Relaxed structures from a DFT study of an O vacancy near the interface of amorphous SiO2 on amorphous InGaZnO4

They can include metastable forms and reference structures, such as a clean host or a free molecule. Learned potentials proposed many of the starting structures, and made any amorphous part.

A reaction's end (Ga20HIn20O149Si35Zn20, charge +1), relaxed in r2SCAN:
245
Lattice="11 0 0 0 11 0 0 0 26.3236" pbc="T T T"
O 6.776 4.551 0.013
Si 9.322 10.06 0.131
O 7.629 9.955 0.17
O 6.704 1.91 0.441
O 9.749 0.537 0.478
H 2.193 2.527 0.483
O 1.497 7.522 0.512
Zn 8.829 2.139 0.623
O 4.532 3.687 0.61
Zn 0.415 5.792 0.555
Ga 6.314 0.159 0.733
O 2.21 10.68 0.763
In 5.341 5.831 0.903
O 9.507 6.023 0.979
O 6.582 7.499 1.155
O 9.966 9.005 1.221
In 8.562 7.538 1.917
Ga 0.848 8.611 1.977
Zn 3.032 4 2.127
O 1.103 4.642 2.086
O 9.023 3.262 2.178
In 1.938 0.957 2.297
O 6.08 10.748 2.489
O 4.361 5.418 2.706
Zn 4.672 9.332 2.733
Ga 10.688 3.603 2.829
O 2.729 8.42 2.816
O 10.944 7.385 3.125
O 0.768 10.186 3.12
O 0.385 1.952 3.204
O 5.997 2.825 3.166
O 3.081 2.502 3.38
O 3.558 10.883 3.376
Zn 7.872 2.483 3.484
O 8.16 8.515 3.7
Ga 5.627 4.507 3.806
Zn 3.686 6.992 3.795
O 7.075 5.629 3.918
Zn 7.445 10.269 3.872
In 5.1 1.157 4.026
Zn 0.771 5.872 4.051
O 8.573 0.819 4.226
Ga 2.275 9.777 4.15
O 5.16 8.197 4.296
O 10.401 4.472 4.49
In 10.649 0.601 4.659
In 9.954 8.165 4.813
O 2.456 6.075 4.92
Zn 6.851 7.376 4.939
Ga 2.595 2.191 5.188
O 6.213 10.855 5.296
O 1.753 0.554 5.35
O 4.801 4.567 5.449
In 8.444 4.908 5.392
O 7.314 3.133 5.556
O 2.659 8.977 5.714
O 10.606 9.823 5.761
O 4.291 1.87 5.879
O 8.625 6.924 5.877
Zn 5.069 9.297 6.005
O 0.222 6.956 6.08
O 1.891 3.554 6.237
O 10.129 1.838 6.312
Ga 3.192 4.966 6.305
In 7.948 1.225 6.372
Zn 10.909 3.619 6.397
Ga 1.898 7.52 6.56
Ga 5.669 3.508 6.748
O 6.253 7.923 6.963
In 2.013 10.478 7.241
O 9.484 4.746 7.287
O 3.036 6.38 7.45
Ga 10.024 6.599 7.508
O 8.206 10.485 7.471
O 6.151 1.823 7.602
O 4.254 10.134 7.571
Ga 4.527 0.952 7.676
O 6.631 4.904 7.652
Zn 10.072 9.807 7.651
O 4.021 3.892 7.894
Ga 7.548 8.822 7.918
O 2.756 1.273 8.133
O 1.573 8.608 8.173
O 9.249 8.104 8.279
Zn 10.368 1.635 8.37
O 8.505 2.21 8.45
Zn 5.701 6.601 8.403
Ga 2.416 3.026 8.468
O 0.347 10.987 8.46
Ga 7.978 4.016 8.619
O 0.572 3.248 8.72
O 0.392 6.136 8.763
Ga 6.832 1.46 9.414
In 2.3 6.957 9.419
O 4.362 7.625 9.497
O 6.863 9.083 9.619
O 5.037 0.71 9.672
Ga 10.793 4.668 9.664
In 4.776 9.603 9.773
O 6.636 3.291 9.923
Zn 4.855 4.099 9.866
O 8.959 4.921 9.916
Zn 0.938 9.658 10.002
O 3.141 3.023 10.248
O 6.282 6.091 10.425
O 3.495 5.545 10.583
O 2.853 10.124 10.742
O 10.318 10.352 10.842
O 7.67 0.69 10.854
In 8.373 9.632 10.941
In 3.155 1.125 11.014
O 1.391 8.007 11.086
Ga 7.935 5.845 11.222
O 0.546 4.974 11.322
Ga 4.783 6.726 11.335
O 9.765 2.529 11.402
Zn 2.372 4.261 11.541
O 8.96 7.309 11.664
Ga 10.578 0.912 11.83
In 7.733 2.64 11.833
O 1.277 1.62 11.966
O 4.77 8.507 12.035
O 5.693 2.509 12.344
In 0.144 6.916 12.353
Zn 10.558 3.849 12.606
O 7.611 4.637 12.579
In 2.7 8.936 12.743
O 7.586 9.479 12.86
O 3.598 1.113 13.084
O 4.574 5.728 13.082
O 9.92 0.067 13.402
O 2.192 6.87 13.387
Si 5.108 1.542 13.547
O 2.461 4.173 13.466
Ga 5.758 9.202 13.533
O 10.226 5.512 13.635
Zn 8.512 7.888 13.568
O 5.931 0.139 13.651
O 10.409 8.403 13.689
O 1.366 10.179 13.745
Zn 7.908 0.199 13.787
In 5.966 4.228 13.906
Si 3.12 5.63 13.904
In 1.892 2.047 14.004
O 8.21 2.107 14.009
O 10.847 2.701 14.132
Si 10.832 9.9 14.138
O 6.622 7.748 14.399
O 4.074 9.225 14.504
O 5.112 2.542 14.79
Si 9.459 2.565 14.971
Si 9.75 5.468 15.182
O 8.644 6.664 15.399
O 9.074 4.043 15.524
O 3.418 5.653 15.493
O 6.355 5.299 15.551
Si 6.988 6.737 15.629
O 10.361 10.044 15.7
O 2.089 2.041 15.983
O 0.03 5.697 16.123
Si 4.045 9.709 16.072
O 9.723 1.569 16.21
O 5.37 10.615 16.263
O 7.887 10.796 16.429
O 2.731 10.535 16.488
Si 9.495 0.028 16.643
Si 3.578 5.131 17.026
Si 2.457 1.014 17.141
O 4.382 3.754 17.087
O 6.644 7.416 17.051
O 4.215 8.478 17.09
Si 6.505 0.205 17.227
O 6.304 1.801 17.398
O 2.074 4.967 17.636
Si 0.563 5.544 17.628
Si 4.951 2.533 17.948
Si 5.249 7.519 17.877
O 3.779 1.419 18.008
O 4.435 6.133 17.976
O 1.256 0.93 18.223
O 0.56 7.046 18.247
O 9.896 10.788 18.179
O 10.558 4.606 18.499
O 6.479 10.54 18.704
Si 10.897 0.735 19.043
O 10.069 2.109 19.269
O 5.719 8.1 19.327
O 5.34 3.079 19.436
O 2.591 8.187 19.566
Si 1.158 7.437 19.681
Si 10.306 3.619 19.755
Si 5.871 9.631 19.887
O 4.351 10.018 20.322
O 3.092 3.982 20.436
O 0.229 0.067 20.47
O 1.386 6.075 20.51
O 0.161 8.426 20.485
O 0.608 3.583 20.7
Si 4.675 3.847 20.674
O 9.063 4.119 20.701
Si 3.323 8.887 20.837
O 5.216 5.369 20.858
Si 1.762 4.62 21.061
O 6.737 9.8 21.238
Si 0.59 9.754 21.323
O 4.043 7.709 21.712
O 2.168 9.633 21.692
Si 5.003 6.451 22.036
O 4.928 3.028 22.051
Si 8.783 3.966 22.285
O 6.487 6.969 22.376
O 7.5 3.043 22.579
O 1.899 4.801 22.66
O 10.815 9.822 22.722
Si 6.74 10.364 22.774
O 6.054 0.829 22.887
O 8.898 8.031 22.892
Si 6.066 2.428 23.021
O 10.119 3.41 23.011
O 8.515 5.404 23.056
O 8.313 10.593 23.146
Si 7.828 6.884 23.227
O 4.36 5.651 23.328
Si 9.435 9.474 23.438
O 6.054 9.342 23.802
Si 2.893 5.176 23.853
O 5.708 2.862 24.554
Si 10.533 3.456 24.575
O 2.315 6.447 24.691
O 0.727 2.378 24.823
O 2.946 3.805 24.754
O 7.51 6.91 24.835
O 3.067 1.023 25.021
O 9.73 9.421 25.023
O 2.804 9.173 25.106
O 10.873 4.944 25.157
Si 2.273 2.43 25.291
O 9.117 3.17 25.357
In 8.631 5.25 25.634
In 6.162 8.477 25.619
Si 2.706 7.651 25.708
Si 3.22 10.585 25.84
Si 5.867 3.19 26.129
O 4.252 7.324 26.196
O 4.808 10.365 26.29

A reaction's end (Ga20HIn20O149Si35Zn20, charge +1), relaxed in r2SCAN:
245
Lattice="11 0 0 0 11 0 0 0 26.3236" pbc="T T T"
O 6.462 4.429 0.038
Si 9.377 10.007 0.107
O 4.381 2.668 0.201
O 7.698 9.94 0.2
O 9.918 0.464 0.368
O 6.908 1.836 0.393
O 1.46 7.639 0.532
Zn 8.981 2.042 0.607
Zn 0.309 5.948 0.625
Ga 6.357 0.137 0.713
In 5.268 5.947 0.835
H 2.212 2.542 0.867
O 6.603 7.496 1.04
O 2.852 10.738 1.034
O 9.368 5.973 1.09
O 9.953 8.979 1.253
In 8.492 7.561 1.945
Ga 0.754 8.663 2.052
O 8.924 3.214 2.15
O 0.85 4.809 2.195
In 1.968 1.202 2.25
Zn 4.138 9.685 2.362
O 5.836 10.741 2.416
O 4.323 5.424 2.584
Ga 10.522 3.672 2.858
Zn 2.605 4.455 2.936
O 2.582 8.528 2.902
O 5.891 2.843 3.097
O 0.699 10.339 3.054
O 0.337 2.06 3.231
O 10.815 7.479 3.197
Zn 7.753 2.455 3.425
O 3.389 0.074 3.586
O 2.997 2.682 3.566
Ga 5.54 4.527 3.746
O 8.009 8.532 3.706
Zn 7.197 10.247 3.81
O 6.985 5.642 3.926
Zn 3.605 7.135 3.862
O 8.437 0.772 4.144
In 5.019 1.246 4.081
Zn 0.521 5.963 4.182
Ga 2.085 9.943 4.245
O 5.055 8.234 4.376
O 10.219 4.484 4.55
In 10.52 0.651 4.576
O 2.418 5.756 4.562
Zn 6.71 7.373 4.949
In 9.768 8.236 4.852
Ga 2.497 2.188 5.287
O 6.123 10.916 5.311
O 4.731 4.59 5.416
O 1.586 0.602 5.462
O 7.173 3.097 5.518
In 8.265 4.897 5.458
O 2.481 9.017 5.738
O 10.507 9.877 5.733
O 8.533 6.922 5.905
O 4.208 1.907 5.968
O 0.151 6.967 6.042
Zn 4.973 9.312 6.008
Ga 3.096 4.999 6.222
In 7.834 1.206 6.329
O 9.988 1.838 6.275
O 1.796 3.572 6.338
Zn 10.79 3.608 6.37
Ga 5.553 3.505 6.736
Ga 1.697 7.673 6.691
O 6.195 7.945 7.003
O 9.406 4.748 7.302
O 2.883 6.44 7.303
In 1.947 10.546 7.316
Ga 9.925 6.594 7.491
O 8.108 10.51 7.495
O 6.088 1.841 7.626
O 6.594 4.898 7.598
Zn 9.983 9.887 7.633
O 4.165 10.143 7.575
Ga 4.48 0.953 7.73
O 3.952 3.982 7.888
Ga 7.494 8.832 7.946
O 2.712 1.308 8.214
O 9.219 8.139 8.249
O 1.494 8.666 8.269
Zn 10.287 1.672 8.365
Ga 2.345 3.084 8.438
Zn 5.692 6.59 8.398
O 0.259 0.027 8.481
O 8.44 2.226 8.456
Ga 7.909 4.021 8.629
O 0.34 6.154 8.728
O 0.5 3.253 8.753
Ga 6.795 1.473 9.412
In 2.258 6.934 9.419
O 4.306 7.602 9.447
O 5.003 0.688 9.685
Ga 10.732 4.692 9.654
O 6.827 9.072 9.658
In 4.734 9.577 9.79
O 6.579 3.308 9.924
Zn 4.795 4.09 9.863
O 8.903 4.943 9.906
Zn 0.864 9.652 10.043
O 3.091 3.044 10.229
O 6.253 6.101 10.412
O 3.438 5.549 10.582
O 2.802 10.12 10.727
O 7.633 0.704 10.848
O 10.274 10.363 10.88
In 3.082 1.131 10.963
In 8.325 9.667 10.973
O 1.359 7.994 11.085
Ga 7.898 5.847 11.233
O 0.494 4.993 11.311
Ga 4.749 6.711 11.321
O 9.728 2.541 11.419
Zn 2.306 4.247 11.532
O 8.941 7.295 11.684
Ga 10.541 0.93 11.859
In 7.705 2.626 11.851
O 1.238 1.643 11.961
O 4.753 8.506 11.987
O 5.662 2.512 12.323
In 0.121 6.917 12.369
Zn 10.527 3.864 12.617
O 7.593 4.63 12.581
In 2.68 8.939 12.717
O 7.588 9.491 12.905
O 3.559 1.098 13.032
O 4.553 5.712 13.049
O 9.895 0.078 13.434
O 2.181 6.873 13.369
Si 5.066 1.522 13.501
O 2.431 4.169 13.455
Ga 5.75 9.185 13.499
O 5.901 0.131 13.61
Zn 8.51 7.884 13.574
O 10.275 5.513 13.693
O 10.405 8.416 13.7
O 1.358 10.201 13.708
Zn 7.875 0.191 13.918
In 5.928 4.199 13.889
Si 3.1 5.625 13.875
In 1.877 2.031 14.007
O 8.186 2.115 14.04
O 10.829 2.699 14.128
Si 10.835 9.915 14.135
O 6.586 7.685 14.327
O 4.064 9.199 14.457
O 5.05 2.508 14.753
Si 9.45 2.577 14.984
Si 9.76 5.477 15.229
O 8.632 6.667 15.38
O 9.08 4.052 15.549
O 6.364 5.256 15.525
O 3.417 5.655 15.456
Si 6.971 6.705 15.576
O 10.437 10.068 15.715
O 2.02 1.999 15.996
Si 4.049 9.669 16.029
O 9.735 1.591 16.23
O 10.986 5.719 16.234
O 5.41 10.526 16.211
O 7.927 10.794 16.302
O 2.762 10.527 16.444
Si 9.531 0.041 16.627
O 4.418 3.721 16.972
Si 3.594 5.084 16.968
O 6.614 7.405 16.979
O 4.177 8.427 17.035
Si 6.544 0.164 17.141
Si 2.458 0.978 17.139
O 6.316 1.753 17.302
O 2.107 4.842 17.58
Si 0.618 5.459 17.69
Si 5.227 7.482 17.819
Si 4.982 2.519 17.861
O 4.431 6.089 17.93
O 3.794 1.421 17.968
O 9.863 10.789 18.173
O 1.294 0.801 18.254
O 0.718 6.918 18.385
O 10.661 4.496 18.581
O 6.597 10.492 18.608
Si 10.935 0.614 19.085
O 5.734 8.073 19.245
O 5.424 3.139 19.297
O 10.203 2.018 19.414
O 2.751 8.173 19.585
Si 1.412 7.28 19.783
Si 5.981 9.59 19.792
Si 10.479 3.533 19.866
O 4.496 10.066 20.262
O 1.838 5.918 20.535
O 0.217 10.814 20.452
Si 4.881 3.826 20.639
O 3.288 3.645 20.715
O 0.396 8.17 20.673
O 0.801 3.515 20.776
O 5.131 5.428 20.756
Si 3.48 8.941 20.821
O 9.299 4.063 20.865
O 6.914 9.668 21.1
Si 2.002 4.465 21.206
Si 0.723 9.6 21.379
O 4.254 7.821 21.713
O 2.319 9.678 21.672
O 5.559 3.106 21.904
Si 5.113 6.482 21.98
O 6.668 6.812 22.242
Si 9.096 3.825 22.452
Si 6.919 10.219 22.636
O 6.243 0.692 22.714
O 8.021 2.655 22.697
O 2.071 4.727 22.806
O 10.982 9.634 22.8
Si 6.468 2.27 22.913
O 9.044 7.816 22.938
O 8.485 10.408 23.036
O 10.482 3.482 23.208
O 8.529 5.191 23.192
Si 7.91 6.714 23.233
O 4.473 5.775 23.319
Si 9.563 9.281 23.438
O 6.221 9.186 23.642
Si 3.023 5.356 23.936
O 6.021 2.713 24.407
O 2.354 6.704 24.57
Si 10.847 3.679 24.786
O 7.466 6.787 24.815
O 9.746 9.268 25.041
O 3.017 1.127 25.105
O 3.242 4.222 25.092
O 1.157 2.848 25.224
O 10.87 5.25 25.21
O 2.745 9.354 25.166
O 9.401 3.261 25.52
In 6.234 8.503 25.528
Si 2.799 2.692 25.688
In 8.524 5.164 25.739
Si 2.654 7.813 25.709
Si 3.385 10.716 25.82
Si 5.884 2.919 25.991
O 5.019 10.409 25.97
O 4.192 7.482 26.236

A reaction's end (Ga20HIn20O149Si35Zn20, charge +1), relaxed in r2SCAN:
245
Lattice="11 0 0 0 11 0 0 0 26.3236" pbc="T T T"
O 9.845 0.528 0.004
O 6.528 4.41 0.12
O 7.658 9.943 0.183
O 6.931 1.73 0.317
O 4.549 2.647 0.315
O 4.725 10.157 0.286
Zn 8.933 2.046 0.6
Zn 0.357 5.83 0.574
O 1.542 7.458 0.583
Ga 6.307 0.086 0.785
O 2.01 10.422 0.913
In 5.452 5.937 1.034
O 9.446 5.999 1.07
O 6.754 7.501 1.128
O 10.036 9.138 1.174
Ga 0.94 8.846 1.898
In 2.088 1.498 1.961
In 8.736 7.645 1.983
O 9.004 3.178 2.137
O 0.914 4.744 2.163
Zn 4.541 9.52 2.649
O 6.063 10.859 2.558
O 4.389 5.457 2.685
Ga 10.611 3.611 2.87
O 2.724 8.582 2.851
Zn 2.656 4.519 2.963
O 10.844 7.493 3.049
O 5.984 2.903 3.129
O 0.438 1.992 3.174
O 3.441 0.154 3.254
O 0.554 10.094 3.355
Zn 7.834 2.517 3.498
O 3.102 2.772 3.587
O 8.171 8.646 3.716
Ga 5.62 4.557 3.833
O 7.042 5.72 3.944
Zn 3.628 7.172 3.868
Zn 7.385 10.356 3.934
In 5.044 1.281 4.042
Zn 0.543 6.021 4.099
Ga 2.222 10.037 4.129
O 5.142 8.321 4.241
O 8.566 0.882 4.273
O 10.298 4.496 4.522
In 10.666 0.682 4.647
O 2.445 5.81 4.565
In 10.034 8.427 4.759
Zn 6.868 7.502 4.895
Ga 2.585 2.274 5.283
O 6.146 10.96 5.326
O 1.758 0.643 5.41
O 7.277 3.204 5.543
O 4.797 4.668 5.472
In 8.368 5.011 5.453
O 2.655 9.105 5.657
O 8.724 7.044 5.826
O 10.548 9.985 5.93
O 4.296 1.964 5.954
O 0.292 7.075 5.982
Zn 5.017 9.371 5.981
Ga 3.144 5.063 6.229
O 10.148 1.915 6.324
O 1.875 3.636 6.346
In 7.967 1.321 6.391
Zn 10.875 3.707 6.39
Ga 1.84 7.78 6.63
Ga 5.623 3.572 6.772
O 6.264 7.994 6.907
O 9.493 4.856 7.296
O 2.987 6.526 7.281
In 1.984 10.622 7.284
Ga 10.007 6.73 7.407
O 6.162 1.906 7.627
O 6.66 4.972 7.627
O 4.222 10.188 7.577
O 8.104 10.628 7.614
Ga 4.556 0.995 7.706
Zn 9.999 9.987 7.79
O 4.026 4.048 7.922
Ga 7.526 8.896 7.903
O 2.787 1.373 8.186
O 1.584 8.742 8.223
O 9.24 8.205 8.261
Zn 10.403 1.771 8.4
O 8.531 2.293 8.446
Zn 5.72 6.649 8.369
O 0.357 0.114 8.546
Ga 2.434 3.142 8.467
Ga 7.965 4.073 8.641
O 0.388 6.263 8.694
O 0.591 3.358 8.762
Ga 6.877 1.468 9.396
In 2.302 7.004 9.39
O 4.358 7.639 9.433
Ga 10.775 4.806 9.611
O 6.836 9.031 9.623
O 5.069 0.721 9.669
In 4.768 9.618 9.761
O 6.655 3.31 9.928
Zn 4.88 4.148 9.89
O 8.947 4.986 9.919
Zn 0.943 9.707 10.047
O 3.173 3.081 10.258
O 6.234 6.058 10.427
O 3.429 5.609 10.577
O 2.861 10.151 10.734
O 7.689 0.685 10.844
O 10.29 10.333 10.845
In 8.35 9.601 10.938
In 3.146 1.162 10.966
O 1.395 8.03 11.085
Ga 7.9 5.857 11.234
O 0.513 5.028 11.293
Ga 4.751 6.732 11.331
O 9.748 2.539 11.395
Zn 2.329 4.29 11.519
O 8.926 7.323 11.664
Ga 10.549 0.916 11.802
In 7.723 2.643 11.832
O 1.255 1.619 11.926
O 4.755 8.506 12.017
O 5.686 2.493 12.327
In 0.144 6.928 12.354
Zn 10.554 3.859 12.584
O 7.594 4.641 12.584
In 2.692 8.948 12.737
O 7.57 9.476 12.864
O 3.577 1.106 13.045
O 4.549 5.705 13.055
O 9.904 0.075 13.384
O 2.417 4.17 13.444
O 2.18 6.873 13.385
Si 5.085 1.526 13.522
Ga 5.745 9.186 13.531
O 5.901 0.123 13.648
O 10.236 5.512 13.641
Zn 8.506 7.887 13.574
O 10.402 8.411 13.667
O 1.353 10.198 13.729
Zn 7.884 0.203 13.761
In 5.942 4.211 13.896
Si 3.096 5.617 13.882
In 1.865 2.015 13.976
O 8.186 2.102 14.004
O 10.828 2.69 14.115
Si 10.818 9.912 14.115
O 6.61 7.717 14.374
O 4.059 9.187 14.497
O 5.083 2.523 14.765
Si 9.444 2.548 14.963
Si 9.75 5.454 15.186
O 8.639 6.651 15.393
O 9.071 4.029 15.519
O 6.353 5.275 15.539
O 3.42 5.625 15.464
Si 6.981 6.715 15.611
O 10.346 10.033 15.674
O 2.055 1.98 15.959
O 0.017 5.676 16.148
Si 4.023 9.648 16.074
O 9.687 1.54 16.201
O 5.361 10.532 16.273
O 2.715 10.484 16.483
O 7.87 10.736 16.451
Si 9.475 10.995 16.634
O 4.392 3.691 17.012
Si 3.59 5.068 16.982
O 6.62 7.403 17.024
Si 2.434 0.966 17.125
O 4.167 8.406 17.085
Si 6.485 0.129 17.246
O 6.289 1.727 17.394
O 2.097 4.882 17.596
Si 0.581 5.433 17.632
Si 4.939 2.487 17.91
O 4.448 6.052 17.947
Si 5.225 7.455 17.855
O 3.756 1.385 17.986
O 1.243 0.874 18.218
O 9.893 10.713 18.157
O 0.555 6.879 18.358
O 10.628 4.421 18.465
O 6.429 10.469 18.729
Si 10.895 0.633 19.044
O 10.054 1.989 19.312
O 5.686 8.008 19.314
O 5.324 3.084 19.375
O 2.574 8.008 19.654
Si 10.366 3.495 19.759
Si 1.138 7.265 19.797
Si 5.829 9.525 19.893
O 4.312 9.892 20.352
O 3.098 3.926 20.49
O 0.135 8.291 20.543
O 0.23 10.931 20.451
Si 4.689 3.809 20.65
O 0.652 3.413 20.725
O 9.163 4.092 20.684
O 1.333 5.941 20.702
O 5.205 5.332 20.878
Si 3.293 8.766 20.899
Si 1.76 4.465 21.183
O 6.702 9.636 21.246
Si 0.567 9.64 21.339
O 2.138 9.535 21.729
O 3.984 7.608 21.816
O 5.02 2.954 21.98
Si 4.944 6.345 22.107
Si 8.833 3.862 22.246
O 7.637 2.796 22.372
O 6.399 6.921 22.457
O 10.767 9.72 22.725
O 6.042 0.717 22.785
O 1.917 4.529 22.797
O 8.857 7.864 22.828
Si 6.701 10.244 22.761
Si 6.185 2.307 22.869
O 8.385 5.249 22.988
O 10.145 3.385 23.07
O 8.274 10.436 23.138
Si 7.784 6.732 23.21
O 4.327 5.483 23.372
Si 9.385 9.298 23.389
O 5.97 9.328 23.86
Si 2.89 4.995 23.984
O 5.964 2.814 24.399
Si 10.427 3.482 24.665
O 2.316 6.318 24.752
O 7.479 6.787 24.828
O 2.95 3.727 25.033
O 9.634 9.165 24.979
O 0.486 2.35 25.179
O 10.765 4.971 25.211
O 2.819 9.051 25.17
O 3.129 0.864 25.294
H 0.066 1.491 25.405
O 8.94 3.231 25.361
In 6.205 8.422 25.626
In 8.493 5.221 25.802
Si 2.725 7.523 25.757
Si 3.046 2.38 25.982
Si 6.009 2.916 25.991
Si 3.131 10.396 26.05
O 4.297 7.225 26.204
Si 9.336 10.025 26.316

A reaction's end (Ga20HIn20O149Si35Zn20, charge +1), relaxed in r2SCAN:
245
Lattice="11 0 0 0 11 0 0 0 26.3236" pbc="T T T"
Si 9.324 10.028 0.132
O 7.636 9.895 0.213
O 6.795 1.856 0.396
O 9.766 0.501 0.472
H 2.255 2.579 0.541
O 4.656 3.626 0.48
O 1.499 7.544 0.525
Zn 8.87 2.118 0.594
Zn 0.405 5.833 0.57
Ga 6.333 0.136 0.737
In 5.274 5.689 0.791
O 2.254 10.728 0.813
O 9.5 6.036 0.991
O 6.531 7.391 1.119
O 9.958 8.98 1.234
In 8.484 7.531 1.882
Ga 0.814 8.642 1.988
O 0.942 4.708 2.146
O 8.966 3.242 2.167
In 1.949 1.081 2.279
O 6.039 10.755 2.499
O 4.391 5.452 2.684
Zn 4.604 9.375 2.738
O 2.7 8.462 2.848
Ga 10.591 3.628 2.855
Zn 2.718 4.385 2.881
O 0.737 10.238 3.123
O 0.36 1.997 3.22
O 5.974 2.825 3.173
O 10.918 7.44 3.163
O 3.517 10.955 3.411
Zn 7.838 2.458 3.472
O 3.028 2.579 3.502
O 8.092 8.503 3.69
Ga 5.617 4.521 3.779
Zn 3.648 7.02 3.801
Zn 7.4 10.27 3.866
O 7.061 5.639 3.965
In 5.083 1.184 4.06
O 8.547 0.805 4.229
Zn 0.602 5.929 4.159
Ga 2.228 9.836 4.162
O 5.103 8.221 4.322
O 10.306 4.452 4.547
In 10.625 0.61 4.639
O 2.467 5.672 4.572
In 9.887 8.218 4.801
Zn 6.809 7.382 4.938
Ga 2.573 2.171 5.27
O 6.196 10.864 5.317
O 1.712 0.554 5.402
O 4.801 4.564 5.445
In 8.366 4.901 5.461
O 7.276 3.107 5.573
O 2.592 8.99 5.716
O 10.552 9.842 5.783
O 4.277 1.864 5.936
O 8.64 6.931 5.901
O 0.24 6.952 6.029
Zn 5.052 9.307 6.021
Ga 3.159 4.966 6.234
O 10.106 1.818 6.324
O 1.87 3.531 6.339
In 7.93 1.218 6.378
Zn 10.867 3.602 6.394
Ga 1.79 7.654 6.673
Ga 5.642 3.504 6.757
O 6.257 7.928 6.961
O 9.479 4.748 7.315
O 2.961 6.416 7.308
In 2.002 10.528 7.281
Ga 9.992 6.608 7.472
O 8.162 10.51 7.535
O 6.143 1.829 7.632
O 6.651 4.906 7.634
O 4.221 10.13 7.582
Ga 4.531 0.943 7.721
Zn 10.036 9.863 7.676
O 4.018 3.95 7.901
Ga 7.542 8.821 7.935
O 2.762 1.293 8.19
O 1.562 8.655 8.244
O 9.258 8.122 8.272
Zn 10.361 1.662 8.399
Ga 2.405 3.064 8.447
Zn 5.73 6.589 8.403
O 0.333 0.01 8.49
O 8.501 2.217 8.467
Ga 7.968 4.014 8.644
O 0.394 6.161 8.724
O 0.561 3.257 8.757
Ga 6.841 1.452 9.422
In 2.303 6.935 9.418
O 4.349 7.601 9.449
Ga 10.781 4.702 9.644
O 6.854 9.045 9.642
O 5.043 0.684 9.689
In 4.769 9.576 9.794
O 6.631 3.29 9.933
Zn 4.848 4.087 9.87
O 8.951 4.937 9.925
Zn 0.92 9.659 10.04
O 3.139 3.034 10.242
O 6.275 6.082 10.424
O 3.476 5.547 10.585
O 2.844 10.117 10.746
O 7.666 0.68 10.865
O 10.303 10.345 10.866
In 3.132 1.127 10.985
In 8.358 9.624 10.964
O 1.394 7.995 11.084
Ga 7.926 5.845 11.236
O 0.537 4.991 11.306
Ga 4.777 6.707 11.337
O 9.751 2.523 11.408
Zn 2.35 4.25 11.535
O 8.948 7.314 11.67
Ga 10.563 0.911 11.845
In 7.726 2.627 11.851
O 1.264 1.621 11.957
O 4.771 8.498 12.011
O 5.686 2.506 12.341
In 0.144 6.918 12.357
Zn 10.556 3.85 12.591
O 7.602 4.632 12.585
In 2.698 8.936 12.74
O 7.591 9.481 12.892
O 3.585 1.104 13.058
O 4.569 5.714 13.069
O 9.912 0.068 13.421
O 2.193 6.87 13.385
Si 5.092 1.53 13.531
O 2.448 4.171 13.46
Ga 5.759 9.191 13.525
O 5.92 0.132 13.642
O 10.227 5.509 13.629
Zn 8.515 7.881 13.578
O 10.414 8.403 13.693
O 1.365 10.185 13.736
Zn 7.896 0.194 13.851
In 5.953 4.211 13.908
Si 3.115 5.624 13.894
In 1.888 2.034 13.999
O 8.204 2.109 14.026
O 10.846 2.7 14.119
Si 10.835 9.902 14.142
O 6.6 7.709 14.368
O 4.075 9.216 14.487
O 5.085 2.525 14.779
Si 9.465 2.568 14.973
Si 9.758 5.471 15.179
O 8.64 6.662 15.382
O 9.092 4.046 15.532
O 3.433 5.649 15.477
O 6.367 5.272 15.551
Si 6.982 6.719 15.61
O 10.387 10.043 15.71
O 2.074 2.024 15.98
O 0.037 5.724 16.112
Si 4.05 9.69 16.061
O 9.74 1.571 16.209
O 5.391 10.572 16.257
O 7.903 10.797 16.39
O 2.746 10.529 16.475
Si 9.511 0.03 16.641
Si 3.588 5.118 17.008
O 6.64 7.413 17.022
Si 2.461 1.001 17.138
O 4.383 3.736 17.052
O 4.202 8.446 17.065
Si 6.521 0.186 17.211
O 6.307 1.781 17.368
O 2.084 4.961 17.611
Si 0.581 5.554 17.615
Si 4.961 2.526 17.924
Si 5.248 7.504 17.857
O 3.785 1.415 17.998
O 4.45 6.111 17.962
O 1.266 0.894 18.224
O 0.592 7.052 18.241
O 9.887 10.794 18.182
O 10.579 4.608 18.476
O 6.525 10.523 18.689
Si 10.903 0.727 19.048
O 10.095 2.114 19.262
O 5.726 8.089 19.297
O 5.374 3.102 19.391
O 2.625 8.199 19.552
Si 10.35 3.625 19.739
Si 1.199 7.436 19.675
Si 5.906 9.612 19.869
O 4.392 10.028 20.299
O 3.14 3.969 20.436
O 0.219 0.055 20.476
O 1.444 6.068 20.487
O 0.201 8.414 20.49
Si 4.729 3.86 20.647
O 0.665 3.574 20.664
O 9.134 4.151 20.698
O 5.239 5.392 20.834
Si 3.357 8.907 20.821
Si 1.81 4.613 21.05
O 6.777 9.728 21.218
Si 0.615 9.749 21.327
O 4.081 7.734 21.696
O 2.202 9.659 21.67
O 5.032 3.038 22.005
Si 5.03 6.466 22.021
Si 8.858 3.954 22.278
O 6.519 6.967 22.364
O 7.616 2.963 22.508
O 1.928 4.802 22.648
O 10.856 9.795 22.736
Si 6.775 10.321 22.747
O 6.097 0.79 22.777
Si 6.165 2.384 22.943
O 8.947 7.994 22.871
O 10.206 3.439 23.012
O 8.52 5.371 23.062
O 8.346 10.552 23.122
Si 7.857 6.867 23.218
O 4.374 5.681 23.313
Si 9.466 9.438 23.433
Si 2.904 5.216 23.846
O 6.08 9.338 23.807
O 5.848 2.797 24.476
Si 10.609 3.475 24.582
O 2.3 6.506 24.643
O 2.985 3.869 24.772
O 7.545 6.918 24.821
O 0.811 2.419 24.857
O 9.731 9.385 25.025
O 3.129 1.068 25.072
O 2.795 9.214 25.138
O 10.91 4.978 25.161
Si 2.354 2.49 25.353
O 9.2 3.162 25.351
In 8.687 5.258 25.611
In 6.146 8.431 25.617
Si 2.695 7.675 25.7
Si 3.243 10.618 25.871
Si 5.991 3.147 26.045
O 4.233 7.303 26.17
O 6.879 4.516 26.271
O 4.827 10.342 26.303
